Relaxed structures: Au2Al with Sn on 2 of 8 Al sites

The cell and atoms relaxed within their starting symmetry. The learned potential PET-MAD chose the sites of any additives.

The crystal (Al3Au8Sn), relaxed in r2SCAN:
{"group": "Pm", "cell": {"a": 6.912, "b": 3.421, "c": 8.877, "beta": 90.43}, "sites": [["Al", "1a", 0.3594, 0, 0.7333], ["Al", "1a", 0.8637, 0, 0.7632], ["Al", "1b", 0.6258, 0.5, 0.2849], ["Au", "1a", 0.3642, 0, 0.4398], ["Au", "1a", 0.448, 0, 0.1173], ["Au", "1a", 0.8548, 0, 0.0559], ["Au", "1a", 0.8798, 0, 0.3895], ["Au", "1b", 0.0866, 0.5, 0.6045], ["Au", "1b", 0.1522, 0.5, 0.9124], ["Au", "1b", 0.5782, 0.5, 0.8854], ["Au", "1b", 0.6515, 0.5, 0.5848], ["Sn", "1b", 0.1357, 0.5, 0.2289]]}
